Crystal record: W6ZnSi (Pm-3)

W6ZnSi was modelled from W6AlSi (Pm-3; itself a constructed crystal) by replacing Al by Zn.

How was it computed?
The DFT code relaxed the cell in r2SCAN, with the DFT code's soft PAW datasets, plane waves to 500 eV, Gaussian smearing of 0.1 eV. A copy was also relaxed with the hybrid HSE06.

Computing times, on virtual CPUs of a shared AMD EPYC server
Method | k-points | One run
r2SCAN | 8×8×8 | 42 s on 1 CPU
HSE06 | 7×7×7 | 29 s on 6 CPUs
One run is the wall time to compute the 8-atom cell from scratch, at fixed geometry with those k-points, plus any analysis of its bands, orbitals and charges, which differs between methods.

The resistivity is only the part that phonons cause in a perfect, ordered crystal, by the Boltzmann equation with harmonic phonons and no thermal expansion. In tests, half of 74 compounds measured 1.1 to 2 times r2SCAN's value, or 1.2 to 2.1 times PBEsol's, in part from their defects. A quarter measured more, carbides often several times as much, and a few about a third less than was computed. Spin-orbit coupling is left out, and can matter with W: in tests with Ta, W, Re, Ir and Pt, leaving it out put the resistivity 4 to 36% low. HSE06 tends to make a metal's bands too wide and its moments too large, so a GGA is often nearer to measurement.

What does the calculation predict?
Property | Method and value
Formation energy (eV/atom) | r2SCAN gives 0.040, HSE06 gives 0.071
Volume per atom (Å³) | r2SCAN gives 14.99, HSE06 gives 14.92
Resistivity from phonons at 300 K (mean over directions), in μΩ cm | r2SCAN gives 21.9

It has no band gap in r2SCAN, and the states at the Fermi level are mainly W d. It has none in HSE06 either.

What is known of its stability?
At 0 K, r2SCAN finds no imaginary vibration in a supercell of 216 atoms. In r2SCAN it is unstable against its elements.

Where are the atoms?
data_W6ZnSi
_symmetry_space_group_name_H-M 'Pm-3'
_symmetry_Int_Tables_number 200
_cell_length_a 4.931
_cell_length_b 4.931
_cell_length_c 4.931
_cell_angle_alpha 90
_cell_angle_beta 90
_cell_angle_gamma 90
loop_
_atom_site_label
_atom_site_fract_x
_atom_site_fract_y
_atom_site_fract_z
Zn1 0 0 0
Si1 0.5 0.5 0.5
W1 0 0.5 0.2509